Relaxed point defects in InGaSnO5 (Pnma)

Each is one defect in a periodic cell, named by the atoms that it adds and removes. Nearby atoms may have rearranged, and its site needn't be the most stable one. Unless it was free, the lattice is the bulk crystal's, which may come from another functional.

In in place of one O atom (Ga12In13O59Sn12, charge +4, atomic moments summing to 0.7 μB), loosely relaxed in r2SCAN:
96
Lattice="-10.297 0 0 0 0 -10.434 0 -11.6277 0" pbc="T T T"
O -7.661 -10.619 -10.416
O -2.701 -4.853 -10.315
O -2.738 -8.672 -10.216
O -2.715 -0.925 -10.22
O -0.846 -10.608 -10.121
O -0.898 -6.757 -9.955
O -4.57 -10.633 -9.938
O -0.887 -2.884 -9.903
Sn -7.623 -8.604 -9.753
O -4.377 -6.721 -9.786
Sn -7.604 -4.792 -9.787
O -4.393 -2.898 -9.766
Sn -7.646 -0.978 -9.774
In -0.573 -8.661 -9.194
Ga -4.477 -8.534 -9.186
Ga -4.433 -4.859 -9.212
In -0.569 -4.845 -9.178
Ga -4.497 -1.022 -9.224
In -0.592 -0.927 -9.19
O -6.158 -4.763 -8.453
O -6.183 -8.642 -8.417
O -6.2 -0.91 -8.443
O -8.943 -8.716 -8.26
O -8.923 -4.758 -8.263
O -8.95 -0.967 -8.268
O -3.846 -8.767 -7.413
O -3.812 -4.862 -7.398
O -3.904 -0.958 -7.369
O -0.961 -8.79 -7.202
O -0.956 -4.836 -7.181
O -0.941 -0.933 -7.161
Ga -9.5 -8.648 -6.451
Ga -9.5 -4.901 -6.454
In -5.765 -4.861 -6.463
Ga -9.453 -0.996 -6.476
In -5.845 -0.955 -6.451
In -5.778 -8.75 -6.418
Sn -2.498 -0.982 -5.974
Sn -2.486 -8.692 -5.944
O -9.389 -6.788 -5.95
Sn -2.464 -4.872 -5.909
O -9.496 -10.709 -5.848
O -9.562 -2.855 -5.803
O -6.054 -6.792 -5.707
O -6.017 -2.882 -5.683
O -5.987 -10.7 -5.574
O -2.409 -10.654 -5.31
O -7.837 -8.774 -5.253
O -7.844 -4.807 -5.31
O -2.464 -6.793 -5.163
O -2.379 -2.909 -5.194
O -7.83 -0.965 -5.239
O -4.24 -8.711 -4.721
O -4.233 -4.856 -4.722
O -0.828 -8.707 -4.576
Ga -0.567 -10.591 -4.495
Sn -7.819 -6.774 -4.546
O -0.807 -4.911 -4.549
Sn -7.808 -2.919 -4.504
Sn -7.783 -10.66 -4.429
O -4.022 -0.977 -4.432
Ga -0.583 -3.038 -4.262
O -0.996 -0.92 -4.344
In -4.543 -6.782 -3.975
Ga -0.794 -6.811 -3.998
In -4.622 -2.998 -3.98
In -4.508 -10.574 -3.911
O -9.326 -6.862 -3.279
O -9.419 -10.688 -3.212
O -9.312 -2.94 -3.222
O -6.494 -6.683 -3.039
O -6.476 -2.887 -2.988
O -6.362 -10.625 -2.871
In -2.478 -1.099 -2.837
O -3.011 -10.773 -2.343
O -1.362 -6.792 -2.174
O -1.397 -2.74 -2.141
O -4.155 -6.841 -1.971
O -4.03 -2.576 -1.988
In -9.69 -6.722 -1.281
In -9.508 -10.592 -1.197
Ga -5.899 -6.703 -1.22
In -9.679 -2.882 -1.23
Ga -5.879 -2.857 -1.169
Ga -6.001 -10.604 -0.983
O -5.977 -8.678 -0.659
Sn -2.683 -6.761 -0.664
O -5.897 -4.764 -0.682
O -5.958 -0.934 -0.652
O -9.382 -8.646 -0.506
O -9.417 -4.809 -0.502
Sn -2.689 -2.955 -0.489
O -9.426 -0.936 -0.509
Sn -2.768 -10.579 -0.387
O -7.579 -6.704 -0.106
O -7.618 -2.872 -0.109

In in place of one Sn atom (Ga12In13O60Sn11, charge -1), loosely relaxed in r2SCAN:
96
Lattice="-10.297 0 0 0 0 -10.434 0 -11.6277 0" pbc="T T T"
O -2.673 -4.845 -10.362
O -2.68 -8.715 -10.338
O -2.681 -0.975 -10.34
O -0.888 -10.658 -9.907
O -0.884 -6.779 -9.934
O -0.885 -2.909 -9.935
Sn -7.609 -8.722 -9.777
Sn -7.612 -4.845 -9.789
Sn -7.609 -0.967 -9.777
O -4.309 -10.659 -9.712
O -4.303 -6.772 -9.733
O -4.304 -2.92 -9.734
Ga -4.378 -8.711 -9.208
In -0.599 -8.715 -9.185
Ga -4.37 -4.845 -9.219
In -0.599 -4.844 -9.197
Ga -4.38 -0.98 -9.209
In -0.599 -0.973 -9.186
O -6.132 -8.676 -8.46
O -6.131 -4.843 -8.475
O -6.134 -1.013 -8.462
O -8.947 -8.724 -8.27
O -8.942 -4.84 -8.272
O -8.947 -0.955 -8.271
O -3.794 -8.701 -7.378
O -3.79 -4.85 -7.387
O -3.795 -0.995 -7.379
O -0.994 -8.644 -7.185
O -0.994 -4.843 -7.194
O -0.993 -1.046 -7.186
In -5.741 -4.845 -6.464
Ga -9.534 -8.743 -6.428
In -5.76 -8.729 -6.446
Ga -9.54 -4.842 -6.432
In -5.761 -0.961 -6.449
Ga -9.534 -0.943 -6.427
O -9.598 -10.657 -5.91
Sn -2.463 -8.719 -5.858
O -9.506 -6.758 -5.905
Sn -2.463 -4.845 -5.868
O -9.504 -2.926 -5.908
Sn -2.462 -0.97 -5.861
O -5.943 -10.659 -5.729
O -6.011 -6.772 -5.724
O -6.01 -2.917 -5.724
O -7.831 -8.686 -5.398
O -7.829 -1.001 -5.399
O -7.824 -4.843 -5.315
O -2.449 -10.659 -5.138
O -2.473 -6.773 -5.14
O -2.475 -2.916 -5.141
O -4.24 -8.713 -4.688
O -4.256 -4.845 -4.7
O -4.241 -0.975 -4.689
Sn -7.841 -6.794 -4.597
Sn -7.84 -2.892 -4.598
In -7.83 -10.657 -4.548
O -0.853 -8.699 -4.504
O -0.851 -4.843 -4.508
O -0.853 -0.99 -4.506
In -4.565 -10.657 -3.958
Ga -0.733 -10.659 -4.016
In -4.55 -6.782 -3.976
Ga -0.766 -6.778 -4.014
In -4.55 -2.907 -3.978
Ga -0.768 -2.909 -4.012
O -9.306 -6.763 -3.257
O -9.306 -2.919 -3.258
O -9.34 -10.659 -3.22
O -6.517 -6.788 -3.061
O -6.516 -2.892 -3.06
O -6.465 -10.657 -2.997
O -1.373 -10.663 -2.158
O -1.358 -6.783 -2.17
O -1.358 -2.914 -2.17
O -4.174 -6.773 -1.964
O -4.174 -2.921 -1.965
O -4.14 -10.656 -1.947
In -9.695 -6.788 -1.253
In -9.695 -2.901 -1.254
In -9.703 -10.659 -1.248
Ga -5.905 -10.658 -1.218
Ga -5.934 -6.788 -1.225
Ga -5.933 -2.901 -1.225
O -5.971 -8.71 -0.677
Sn -2.687 -6.784 -0.655
O -5.995 -4.845 -0.709
Sn -2.687 -2.906 -0.655
O -5.969 -0.979 -0.677
Sn -2.678 -10.659 -0.634
O -9.406 -8.72 -0.505
O -9.408 -4.844 -0.519
O -9.406 -0.97 -0.505
O -7.598 -10.658 -0.057
O -7.622 -6.782 -0.083
O -7.623 -2.907 -0.084
